Relaxed structures from a DFT study of atomic Br adsorbed on Mo/N-terminated β-Mo2N(001)

They can include metastable forms and reference structures, such as a clean host or a free molecule. Learned potentials proposed many of the starting structures, and made any amorphous part.

A slab (BrMo72N36), relaxed in rev-vdW-DF2 with the first 72 atoms held:
109
Lattice="12.0037 0 0 -3.0009 9.0027 0 0 0 25" pbc="T T F"
Mo 1.511 1.5 6
Mo 7.512 1.5 6
Mo -1.49 4.501 6
Mo 4.511 4.501 6
Mo 1.51 7.502 6
Mo 7.512 7.502 6
N 0.01 0 6.094
N 6.012 0 6.094
N 3.011 3.001 6.094
N 9.013 3.001 6.094
N 0.01 6.002 6.094
N 6.012 6.002 6.094
Mo 4.511 1.5 6.188
Mo 10.513 1.5 6.188
Mo 1.511 4.501 6.188
Mo 7.512 4.501 6.188
Mo -1.49 7.502 6.188
Mo 4.511 7.502 6.188
Mo 3.011 0 7.997
Mo 9.013 0 7.997
Mo 0.01 3.001 7.997
Mo 6.012 3.001 7.997
Mo 3.011 6.002 7.997
Mo 9.013 6.002 7.997
N 1.511 1.5 8.091
N 7.512 1.5 8.091
N -1.49 4.501 8.091
N 4.511 4.501 8.091
N 1.51 7.502 8.091
N 7.512 7.502 8.091
Mo 0.01 0 8.185
Mo 6.012 0 8.185
Mo 3.011 3.001 8.185
Mo 9.013 3.001 8.185
Mo 0.01 6.002 8.185
Mo 6.012 6.002 8.185
Mo 4.511 1.5 9.993
Mo 10.513 1.5 9.993
Mo 1.511 4.501 9.993
Mo 7.512 4.501 9.993
Mo -1.49 7.502 9.993
Mo 4.511 7.502 9.993
N 3.011 0 10.088
N 9.013 0 10.088
N 0.01 3.001 10.088
N 6.012 3.001 10.088
N 3.011 6.002 10.088
N 9.013 6.002 10.088
Mo 1.511 1.5 10.182
Mo 7.512 1.5 10.182
Mo -1.49 4.501 10.182
Mo 4.511 4.501 10.182
Mo 1.51 7.502 10.182
Mo 7.512 7.502 10.182
Mo 0.01 0 11.99
Mo 6.012 0 11.99
Mo 3.011 3.001 11.99
Mo 9.013 3.001 11.99
Mo 0.01 6.002 11.99
Mo 6.012 6.002 11.99
N 4.511 1.5 12.084
N 10.513 1.5 12.084
N 1.511 4.501 12.084
N 7.512 4.501 12.084
N -1.49 7.502 12.084
N 4.511 7.502 12.084
Mo 3.011 0 12.178
Mo 9.013 0 12.178
Mo 0.01 3.001 12.178
Mo 6.012 3.001 12.178
Mo 3.011 6.002 12.178
Mo 9.013 6.002 12.178
N 0.005 0.004 14.052
N 6.014 0.002 14.062
N 3.018 2.997 14.064
N 9.006 3.006 14.064
N 0.015 5.999 14.052
N 6.01 6.001 14.062
Mo 1.515 1.494 14.155
Mo 7.507 1.508 14.166
Mo -1.492 4.508 14.156
Mo 4.519 4.493 14.166
Mo -1.491 7.502 14.23
Mo 1.504 7.505 14.153
Mo 7.518 7.5 14.156
Mo 4.524 1.508 14.268
Mo 10.528 1.504 14.267
Mo 1.494 4.497 14.266
Mo 7.503 4.497 14.27
Mo 4.512 7.503 14.265
Mo 9.012 0.004 15.982
Mo 0.011 3.002 15.989
Mo 6.012 3.001 15.981
Mo 3.012 5.998 15.981
Mo 9.036 6.03 15.99
Mo -0.018 8.97 15.992
Mo 6.041 0.008 16.058
Mo 3.013 3.03 16.058
Mo 9.01 2.971 16.059
Mo -0.044 6.046 16.074
Mo 5.981 5.995 16.059
Mo -2.939 8.957 16.074
N 1.515 1.526 16.286
N 4.515 4.494 16.349
N 10.506 4.477 16.289
N 1.544 7.496 16.282
N 7.48 7.507 16.287
N 7.509 1.507 16.35
Br -1.461 7.525 18.061

A slab (BrMo72N36), relaxed in rev-vdW-DF2 with the first 72 atoms held:
109
Lattice="12.0037 0 0 -3.0009 9.0027 0 0 0 25" pbc="T T F"
Mo 1.511 1.5 6
Mo 7.512 1.5 6
Mo -1.49 4.501 6
Mo 4.511 4.501 6
Mo 1.51 7.502 6
Mo 7.512 7.502 6
N 0.01 0 6.094
N 6.012 0 6.094
N 3.011 3.001 6.094
N 9.013 3.001 6.094
N 0.01 6.002 6.094
N 6.012 6.002 6.094
Mo 4.511 1.5 6.188
Mo 10.513 1.5 6.188
Mo 1.511 4.501 6.188
Mo 7.512 4.501 6.188
Mo -1.49 7.502 6.188
Mo 4.511 7.502 6.188
Mo 3.011 0 7.997
Mo 9.013 0 7.997
Mo 0.01 3.001 7.997
Mo 6.012 3.001 7.997
Mo 3.011 6.002 7.997
Mo 9.013 6.002 7.997
N 1.511 1.5 8.091
N 7.512 1.5 8.091
N -1.49 4.501 8.091
N 4.511 4.501 8.091
N 1.51 7.502 8.091
N 7.512 7.502 8.091
Mo 0.01 0 8.185
Mo 6.012 0 8.185
Mo 3.011 3.001 8.185
Mo 9.013 3.001 8.185
Mo 0.01 6.002 8.185
Mo 6.012 6.002 8.185
Mo 4.511 1.5 9.993
Mo 10.513 1.5 9.993
Mo 1.511 4.501 9.993
Mo 7.512 4.501 9.993
Mo -1.49 7.502 9.993
Mo 4.511 7.502 9.993
N 3.011 0 10.088
N 9.013 0 10.088
N 0.01 3.001 10.088
N 6.012 3.001 10.088
N 3.011 6.002 10.088
N 9.013 6.002 10.088
Mo 1.511 1.5 10.182
Mo 7.512 1.5 10.182
Mo -1.49 4.501 10.182
Mo 4.511 4.501 10.182
Mo 1.51 7.502 10.182
Mo 7.512 7.502 10.182
Mo 0.01 0 11.99
Mo 6.012 0 11.99
Mo 3.011 3.001 11.99
Mo 9.013 3.001 11.99
Mo 0.01 6.002 11.99
Mo 6.012 6.002 11.99
N 4.511 1.5 12.084
N 10.513 1.5 12.084
N 1.511 4.501 12.084
N 7.512 4.501 12.084
N -1.49 7.502 12.084
N 4.511 7.502 12.084
Mo 3.011 0 12.178
Mo 9.013 0 12.178
Mo 0.01 3.001 12.178
Mo 6.012 3.001 12.178
Mo 3.011 6.002 12.178
Mo 9.013 6.002 12.178
N 0.003 0.004 14.064
N 3.016 2.997 14.051
N 9.011 3 14.062
N 0.006 6.006 14.052
N 6.014 6.003 14.062
N 3.018 8.999 14.064
Mo 1.507 1.507 14.156
Mo 7.518 1.492 14.166
Mo -1.484 4.499 14.155
Mo 1.51 4.501 14.23
Mo 4.505 4.504 14.154
Mo 1.514 7.496 14.156
Mo 7.506 7.51 14.166
Mo 4.495 1.497 14.267
Mo 10.502 1.494 14.269
Mo 7.512 4.502 14.266
Mo -1.475 7.506 14.267
Mo 4.522 7.508 14.269
Mo 3.011 0 15.989
Mo 9.013 0 15.981
Mo 0.037 3.033 15.992
Mo 6.013 2.998 15.982
Mo 2.986 5.972 15.99
Mo 9.012 6.006 15.982
Mo 6.014 0.029 16.058
Mo 2.956 3.044 16.074
Mo 8.982 2.993 16.058
Mo 0.062 5.956 16.074
Mo 6.041 6.009 16.058
Mo 9.01 8.972 16.058
N 1.504 1.474 16.288
N 7.515 1.493 16.35
N 4.543 4.495 16.284
N 10.479 4.506 16.285
N 1.516 7.526 16.287
N 7.508 7.508 16.35
Br 1.504 4.493 18.061
